Relaxed structures: amorphous Bi55Ba45 oxide

A learned potential made each cell by melting and quenching, and DFT then relaxed it at 0 K.

A cell of the glass, with its volume free (Ba20Bi24O56), relaxed in r2SCAN+rVV10:
100
Lattice="12.8636 0 0 0 12.8636 0 0 0 12.8636" pbc="T T T"
O 4.039 1.109 0.068
O 8.025 4.953 0.167
O 0.584 7.04 0.285
Ba 2.439 3.371 0.524
O 10.007 2.522 0.58
Bi 5.98 4.846 0.721
O 8.886 11.922 0.736
O 5.756 7.141 0.962
O 6.519 10.052 0.957
O 6.451 2.663 1.354
Bi 1.18 9.725 1.359
O 2.296 11.491 1.713
Ba 12.236 2.209 1.842
O 2.869 5.556 1.757
Ba 8.275 7.111 1.842
Bi 4.845 1.349 1.948
Ba 11.162 11.46 1.862
O 2.702 8.49 2.005
O 0.212 4.434 2.147
O 10.103 9.083 2.163
O 6.269 12.647 2.168
Bi 1.006 6.374 2.254
Ba 8.518 1.366 2.366
O 1.882 1.767 2.694
Ba 4.433 10.489 2.713
O 6.565 5.236 2.831
O 0.073 9.84 3.188
Ba 7.949 10.548 3.329
Ba 4.438 6.918 3.422
Bi 1.641 0.031 3.819
Bi 11.201 8.253 3.758
O 9.727 12.423 3.763
Bi 10.657 4.61 3.986
O 9.658 6.664 3.97
Bi 6.381 3.631 4.22
O 6.552 8.575 4.299
O 3.674 12.497 4.328
O 11.865 2.571 4.444
O 4.327 4.177 4.443
Ba 1.507 3.771 4.656
O 3.705 9.286 4.912
O 8.862 3.775 4.994
O 6.196 11.282 5.116
O 10.295 9.58 5.204
O 11.942 5.457 5.317
O 2.575 6.143 5.3
Bi 10.944 11.646 5.374
Bi 5.301 0.194 5.546
O 1.431 1.031 5.696
Ba 1.556 8.347 5.853
Ba 7.928 6.793 6.005
Bi 5.441 9.208 5.981
O 6.441 4.503 6.122
O 5.216 6.993 6.288
Bi 12.2 1.809 6.387
Bi 4.169 5.193 6.377
O 9.534 11.911 6.91
Bi 8.508 3.299 7.071
O 0.508 3.31 7.233
O 10.505 2.768 7.446
O 12.228 11.277 7.499
O 4.883 12.351 7.497
O 8.928 5.181 7.798
O 0.166 7.465 7.844
Ba 11.638 5.152 7.871
Ba 10.847 8.967 7.947
Ba 1.812 12.304 7.924
O 8.382 8.375 8.139
O 2.142 9.632 8.497
Ba 7.646 10.65 8.535
Bi 10.906 12.475 8.601
O 3.321 1.699 8.921
Bi 4.91 0.563 9.369
O 10.123 10.837 9.623
Ba 1.458 3.181 9.682
O 3.133 7.161 9.664
Bi 0.97 7.791 9.712
O 0.206 0.425 9.84
Bi 4.442 5.444 9.789
Bi 3.809 9.657 9.752
Ba 8.428 6.515 10.01
O 3.678 11.878 10.004
O 0.313 5.635 10.249
O 11.037 7.589 10.599
O 10.183 4.521 10.912
O 5.855 6.319 10.995
O 7.367 10.517 11.125
O 3.327 4.595 11.297
Bi 11.817 1.145 11.408
O 2.804 9.62 11.559
Bi 11.758 5.984 11.789
Bi 8.835 3.308 11.938
Ba 9.891 9.77 11.877
O 0.474 2.393 12.088
Ba 2.152 12.402 12.112
O 8.236 7.947 12.234
Bi 6.283 8.586 12.178
Ba 3.182 7.153 12.528
Bi 6.959 11.886 12.782
O 12.345 12.616 12.852

A cell of the glass, with its volume free (Ba19Bi24O55), relaxed in r2SCAN+rVV10:
98
Lattice="12.8009 0 0 0 12.8009 0 0 0 12.8009" pbc="T T T"
O 11.71 4.256 0.118
O 8.364 9.6 0.123
Ba 6.039 5.825 0.375
O 6.512 0.477 0.742
Ba 9.008 12.511 0.656
O 9.712 2.414 0.796
O 3.041 10.132 0.804
Ba 1.448 12.343 0.82
O 3.575 1.155 0.861
O 9.015 5.771 0.864
Bi 6.464 9.807 1.134
O 3.721 7.249 1.225
Bi 11.778 2.309 1.342
Bi 2.389 5.571 1.336
O 11.592 0.077 1.672
Bi 4.883 0 1.962
O 0.695 6.598 2.049
O 6.578 7.932 1.979
Ba 7.487 2.667 2.332
Ba 8.96 7.795 2.457
O 5.764 4.587 2.632
O 8.232 10.459 2.694
Ba 1.983 8.798 2.941
O 0.659 10.945 3.098
O 8.922 0.628 3.35
O 5.459 1.425 3.395
Bi 11.524 11.656 3.413
Bi 4.199 3.377 3.54
O 3.069 5.532 3.511
Ba 5.259 6.874 4.032
Bi 7.806 11.892 4.206
Ba 0.812 5.189 4.476
O 7.872 7.147 4.747
O 3.717 8.888 4.815
O 12.243 0.076 4.963
O 2.4 3.033 5.188
O 0.62 8.077 5.255
O 5.363 3.492 5.363
Bi 11.383 7.837 5.437
Ba 10.158 1.506 5.624
Bi 4.709 10.531 5.723
O 9.228 11.543 5.652
O 12.323 3.168 5.779
Bi 1.074 1.695 6.084
Bi 5.862 1.401 6.23
Bi 8.021 8.64 6.2
Ba 7.534 4.803 6.27
Ba 0.724 10.74 6.275
O 5.997 9.169 6.743
O 7.752 2.053 6.763
O 5.261 6.188 6.845
O 11.314 6.27 6.776
O 1.402 5.428 6.991
Ba 2.775 7.663 7.027
O 11.241 9.279 6.978
Ba 3.653 4.11 7.314
O 3.279 10.481 7.274
O 9.714 3.746 7.505
O 5.508 12.12 7.485
Bi 12.536 4.329 7.649
O 8.128 7.25 7.722
Bi 3.545 0.136 8.044
O 10.215 0.802 8.132
O 4.845 1.967 8.071
O 1.115 2.587 8.056
Ba 9.499 11.181 8.249
O 1.109 12.054 8.479
O 1.091 8.912 8.551
Bi 6.042 6.745 8.704
Bi 8.93 2.309 8.783
Bi 11.931 8.28 8.829
O 7.04 4.948 8.956
Ba 9.693 5.72 9.096
Ba 5.447 10.296 9.341
O 3.816 6.636 9.419
O 11.668 10.262 9.549
O 7.853 9.947 9.813
Bi 1.836 10.674 9.835
Ba 12.157 0.583 9.935
O 3.712 12.279 10.003
O 10.668 2.953 10.221
O 11.96 5.711 10.406
Bi 2.643 5.341 10.573
Bi 12.471 3.721 11.022
O 10.296 8.332 10.998
Bi 8.165 8.432 11.162
O 10.192 12.019 11.158
O 0.542 11.338 11.42
Bi 11.311 10.376 11.638
Ba 5.121 2.116 11.754
O 4.101 4.58 11.836
O 1.772 6.571 12.067
O 5.637 8.866 12.053
Bi 9.147 4.108 12.339
Bi 3.469 8.568 12.321
O 12.698 1.67 12.412
O 7.148 3.477 12.675
Ba 11.907 6.781 12.709

A cell of the glass, with its volume free (Ba20Bi24O56), relaxed in r2SCAN+rVV10:
100
Lattice="12.5932 0 0 0 12.5932 0 0 0 12.5932" pbc="T T T"
O 9.348 4.498 0.005
Bi 7.129 5.229 0.211
O 6.11 0.181 0.45
O 9.392 0.701 0.419
O 4.082 3.449 0.549
Bi 7.545 1.696 0.581
Bi 1.514 1.714 0.729
O 2.861 9.005 0.861
Bi 3.402 5.365 1.08
O 5.279 6.253 1.281
O 5.718 9.253 1.363
Ba 11.084 3.219 1.45
O 11.56 10.015 1.548
O 12.517 1.058 1.953
O 8.38 10.275 1.964
Bi 11.515 8.078 2.436
Bi 7.537 8.449 2.441
Ba 1.345 11.103 2.454
Bi 4.078 8.691 2.602
O 2.823 1.235 2.699
Bi 4.513 2.475 2.737
Ba 6.181 11.572 2.796
Ba 10.284 12.061 3.09
O 3.745 10.689 3.179
O 12.313 4.484 3.418
O 9.806 8.084 3.667
O 0.508 8.486 3.708
O 10.009 2.322 3.775
O 3.434 3.894 3.947
O 8.087 0.049 4.204
O 6.447 9.04 4.166
O 5.21 1.06 4.289
Bi 7.905 2.115 4.255
Ba 0.706 2.131 4.374
O 0.157 12.294 4.498
Bi 10.596 4.566 4.671
Ba 1.334 6.219 4.656
O 4.355 6.422 4.925
Bi 3.551 0.207 5.239
Ba 7.231 6.549 5.192
O 6.362 4.061 5.567
O 11.543 6.269 5.725
O 10.473 11.065 5.707
Bi 4.327 4.347 5.839
Bi 12.546 10.683 5.781
Ba 7.796 10.687 5.983
Bi 10.589 8.207 6.085
O 11.602 3.496 6.15
O 3.383 2.087 6.308
O 8.26 2.097 6.308
Bi 4.277 8.023 6.294
O 8.545 8.268 6.507
O 5.014 11.85 6.488
O 8.888 5.322 6.88
Ba 10.648 0.99 7.067
O 0.714 1.3 7.191
O 2.563 7.038 7.171
O 5.747 7.166 7.448
Bi 1.618 3.076 7.6
Bi 7.791 3.705 7.605
Bi 5.855 0.79 7.678
O 0.082 11.119 7.845
Bi 11.025 4.916 8.01
O 7.537 12.238 8.026
O 10.898 7.975 8.225
O 9.726 3.134 8.297
Ba 0.798 8.659 8.574
Ba 8.169 7.395 8.901
Bi 4.249 10.436 9.055
Bi 10.512 10.459 9.094
O 12.412 3.451 9.156
Bi 3.19 6.192 9.17
O 4.866 0.001 9.398
O 2.584 2.652 9.42
Ba 1.13 0.229 9.549
O 1.129 6.077 9.621
O 3.25 8.155 9.813
O 9.778 5.378 9.884
O 10.611 12.539 9.876
O 8.726 9.728 10.131
O 2.551 10.802 10.164
Ba 7.402 11.936 10.552
Ba 10.043 2.495 10.663
Ba 4.915 3.027 10.716
O 11.772 9.785 10.699
O 5.514 10.116 10.667
Bi 0.971 4.066 10.854
O 6.235 5.297 10.931
O 7.372 2.079 11.138
O 3.091 6.02 11.716
Bi 10.328 6.122 11.721
Ba 5.273 7.795 11.668
O 12.508 2.114 11.77
Ba 1.295 8.026 11.844
O 12.177 5.154 12.148
Ba 11.607 12.101 12.24
O 7.997 7.144 12.432
Ba 9.473 9.331 12.406
Ba 3.995 11.286 12.419
O 1.676 12.382 12.59

A cell of the glass, with its volume free (Ba20Bi24O56), relaxed in r2SCAN+rVV10:
100
Lattice="12.7841 0 0 0 12.7841 0 0 0 12.7841" pbc="T T T"
O 11.523 6.834 0.012
Bi 4.893 0.605 0.071
O 8.92 11.799 0.083
O 12.653 12.767 0.162
O 3.275 12.103 0.482
Bi 9.649 5.316 0.554
Bi 10.631 8.631 0.58
Ba 5.99 6.591 0.746
Bi 7.441 10.548 0.937
Bi 2.218 7.691 1.129
O 9.956 1.484 1.243
O 4.386 2.235 1.292
O 4.231 8.345 1.254
O 11.193 4.288 1.457
O 6.22 11.939 1.942
O 8.152 4.413 2.041
O 2.209 5.784 2.027
O 9.469 6.994 1.967
Ba 10.921 11.992 2.065
Bi 1.507 0.449 2.161
O 1.016 11.084 2.244
O 8.854 10.418 2.597
Ba 3.91 10.618 2.677
O 12.042 8.687 2.822
Ba 12.436 6.025 2.863
Ba 6.12 2.718 3.035
O 12.483 1.123 3.164
O 5.682 5.484 3.203
Ba 10.196 2.774 3.365
Bi 7.741 5.745 3.62
O 2.25 8.515 3.584
Bi 0.643 9.798 3.911
O 2.568 0.128 3.976
Ba 9.734 8.633 4.073
O 8.197 1.328 4.332
Ba 3.347 6.092 4.365
Ba 7.57 11.594 4.425
O 5.209 10.396 4.75
O 11.888 4.147 4.833
O 7.862 4.176 5.023
O 10.334 11.062 5.25
Ba 0.895 1.989 5.279
O 5.681 2.103 5.629
O 0.489 6.535 5.686
O 10.087 6.617 5.846
O 7.732 8.98 5.794
O 2.937 3.47 5.907
Ba 4.165 12.733 5.9
Bi 7.726 2.145 6.183
Bi 5.723 9.141 6.307
Bi 11.631 5.386 6.477
Bi 10.403 12.753 6.46
O 3.415 7.055 6.829
O 12.561 0.348 6.867
O 7.906 12.728 6.978
Bi 4.554 3.466 7.133
Ba 7.776 5.944 7.064
Bi 1.499 7.636 7.23
O 5.618 10.976 7.409
Ba 9.696 9.267 7.511
O 2.351 12.23 7.721
Bi 0.311 11.462 8.032
O 4.52 1.545 8.119
O 10.723 11.579 8.15
Bi 3.521 10.269 8.517
O 8.107 4.256 8.762
O 1.308 6.173 8.786
Bi 6.835 12.283 8.797
Bi 1.326 4.031 8.935
O 8.171 7.587 8.954
O 3.43 4.057 9.064
O 11.165 7.695 9.05
O 8.084 10.529 9.254
Bi 2.987 0.924 9.513
O 5.1 9.011 9.531
Bi 9.436 2.731 9.61
O 7.798 1.418 9.654
Ba 3.929 6.635 9.826
O 2.191 9.281 9.891
O 3.919 11.838 9.946
O 0.224 12.164 10.039
Bi 9.686 6.801 10.183
Ba 6.124 3.353 10.4
Bi 7.064 9.126 10.48
Ba 10.32 11.344 10.684
Ba 0.363 7.621 10.825
O 0.944 3.926 10.939
O 10.165 1.051 11.138
O 4.047 1.786 11.198
O 9.369 8.482 11.523
O 8.973 3.451 11.554
O 6.36 10.835 11.628
O 5.218 5.275 11.71
Ba 3.977 9.95 11.843
Bi 0.882 11.3 11.925
O 2.648 6.872 11.992
O 12.108 9.842 12.041
Bi 8.58 1.215 12.518
Ba 11.937 2.403 12.46
Ba 3.033 4.151 12.624

A cell of the glass, with its volume free (Ba19Bi24O55), relaxed in r2SCAN+rVV10:
98
Lattice="12.6467 0 0 0 12.6467 0 0 0 12.6467" pbc="T T T"
O 6.457 11.565 0.025
O 9.121 4.73 0.222
Ba 7.987 7.128 0.18
O 12.032 9.598 0.289
O 1.484 0.6 0.528
Ba 6.478 1.291 0.968
Bi 12.312 1.87 0.991
Ba 12.418 5.784 1.456
Ba 4.181 7.552 1.53
O 1.494 7.736 1.472
Bi 10.566 9.633 1.715
Ba 1.095 10.998 1.753
O 1.09 3.154 1.986
O 3.809 10.121 2.094
O 8.506 2.152 2.203
O 11.216 3.491 2.182
Ba 6.771 10.264 2.233
Bi 9.229 4.122 2.274
O 6.823 7.807 2.292
O 10.509 7.538 2.385
Ba 2.957 1.396 2.542
O 5.051 2.768 2.527
O 12.046 0.617 2.592
Bi 6.051 4.579 2.569
O 5.082 12.446 3.249
O 4.501 5.698 3.28
O 11.873 10.047 3.273
Bi 0.194 3.212 3.97
O 0.518 5.287 4.091
O 2.023 11.954 4.077
Ba 9.899 1.109 4.223
Ba 1.024 8.112 4.163
Bi 4.033 10.86 4.183
Bi 9.772 8.025 4.431
O 6.772 4.226 4.524
O 2.229 2.654 4.727
O 6.459 10.033 4.736
Ba 6.244 7.276 4.861
Ba 5.53 1.731 5.029
O 10.152 3.521 5.006
O 3.637 7.827 5.066
Ba 2.962 5.169 5.244
O 8.968 6.283 5.2
Bi 0.356 11.729 5.388
O 11.507 7.749 5.474
O 7.843 1.83 5.948
Bi 8.36 4.139 6
O 1.241 10.016 6.243
Ba 11.58 5.373 6.403
O 4.747 11.844 6.48
Bi 6.434 10.636 6.742
O 10.304 0.322 6.773
O 4.437 3.466 6.755
O 1.358 7.134 6.785
Bi 2.465 2.065 6.921
O 0.992 0.284 7.037
Bi 3.441 8.174 7.098
O 6.778 5.983 7.17
O 5.649 8.794 7.35
O 1.057 3.511 7.526
Bi 8.502 0.825 7.723
O 3.868 6.134 7.726
Bi 0.023 8.524 7.69
Bi 5.328 4.662 8.212
Ba 11.753 1.738 8.31
Bi 8.083 7.242 8.294
Ba 2.743 11.255 8.343
O 9.438 5.656 8.523
O 9.253 2.535 8.639
O 12.12 6.546 8.652
O 3.138 1.102 9.103
Ba 1.789 5.647 9.316
O 1.38 8.908 9.264
Bi 5.123 1.187 9.936
O 3.893 4.243 10.029
O 5.303 11.677 9.952
O 7.263 6.65 10.153
Bi 10.826 6.345 10.261
O 10.122 8.263 10.267
O 11.188 0.338 10.397
O 7.856 0.368 10.472
Ba 8.174 4.014 10.517
Bi 5.103 7.305 10.648
Ba 11.639 10.411 10.561
O 1.751 11.621 10.771
Bi 7.244 10.939 10.87
Bi 1.854 1.011 11.051
O 6.072 2.926 11.614
O 0.13 6.539 11.574
O 3.086 6.913 11.64
Bi 9.596 0.572 11.689
O 3.938 1.051 11.754
O 5.669 8.836 11.944
Bi 4.378 4.09 12.033
Bi 1.381 8.158 12.004
O 9.399 11.175 12.023
O 5.604 5.858 12.2
Ba 3.98 10.944 12.184

A cell of the glass, with its volume free (Ba20Bi24O56), relaxed in r2SCAN+rVV10:
100
Lattice="12.7764 0 0 0 12.7764 0 0 0 12.7764" pbc="T T T"
Ba 5.616 0.685 0.056
O 3.073 1.685 0.081
Bi 6.287 7.155 0.172
O 10.346 4.221 0.442
Ba 10.659 6.865 0.383
Ba 8.485 10.235 0.367
O 3.957 11.38 0.448
Bi 3.578 3.813 0.54
O 12.551 8.999 0.582
O 6.22 9.237 0.611
O 0.394 5.461 0.811
O 3.688 8.119 1.325
Ba 1.279 0.381 1.916
O 11.621 11.694 1.873
O 9.971 8.959 2.009
Bi 6.802 3.566 2.075
O 6.678 6.543 2.082
O 6.813 1.442 2.221
O 0.277 2.659 2.203
Ba 9.362 0.592 2.25
Bi 3.201 9.88 2.33
Bi 11.866 9.677 2.456
O 4.779 3.897 2.617
Bi 12.493 4.65 2.618
Ba 7.42 8.882 3.237
Ba 4.377 6.416 3.31
O 5.001 10.148 3.37
O 7.973 11.455 3.432
O 1.278 5.017 3.933
O 2.946 0.442 3.989
O 2.702 8.7 4.141
O 7.493 3.775 4.16
Ba 5.556 12.74 4.181
Bi 8.587 5.682 4.299
Ba 2.918 3.059 4.403
O 9.575 0.557 4.855
O 6.754 6.632 4.99
O 11.859 6.748 5.107
O 9.046 7.902 5.089
Bi 11.725 0.816 5.419
Bi 4.462 9.324 5.443
O 3.646 5.314 5.549
Bi 8.59 11.443 5.453
O 6.822 9.719 5.738
Ba 1.626 7.074 5.801
Bi 2.08 12.492 5.793
O 1.022 1.75 6.028
Ba 12.217 4.391 6.048
Bi 10.897 8.291 6.009
O 4.042 11.278 5.993
O 9.318 4.913 6.114
Ba 8.146 2.358 6.185
O 4.892 2.368 6.278
O 7.149 12.648 6.332
Bi 5.391 4.962 6.603
O 10.919 2.277 6.652
Bi 7.318 7.899 6.73
O 12.013 12.196 7.034
O 5.315 7.093 7.201
O 3.105 8.7 7.374
O 0.182 8.792 7.626
O 2.933 0.155 7.735
O 10.144 7.395 7.885
Bi 3.618 2.25 7.954
O 0.069 5.758 8.09
Bi 9.783 5.273 8.316
Bi 1.854 10.323 8.26
Ba 5.422 11.82 8.287
O 4.319 4.64 8.421
Bi 11.148 10.867 8.466
Ba 12.228 1.592 8.826
O 6.171 9.173 8.832
O 7.796 5.442 8.912
Bi 4.381 8.062 8.98
Bi 12.47 7.493 9.249
O 4.997 1.667 9.444
Ba 2.141 4.937 9.565
O 10.609 12.568 9.629
O 3.448 10.157 9.674
O 0.099 10.781 9.665
Ba 8.387 8.033 9.934
O 1.632 7.436 10.043
O 1.528 2.494 10.296
Ba 5.846 4.076 10.293
O 10.806 2.985 10.422
Bi 8.574 12.315 10.451
O 10.182 5.906 10.611
O 9.343 10.351 10.652
Bi 2.351 0.743 11.088
O 6.371 11.469 11.278
Bi 9.359 4.083 11.409
O 3.552 5.178 11.68
Bi 4.858 10.093 11.847
Ba 11.772 11.284 11.983
O 0.562 0.441 12.145
Ba 12.608 3.072 12.347
O 8.284 7.555 12.426
O 9.047 12.727 12.427
Ba 1.808 7.355 12.598
O 5.541 3.301 12.742
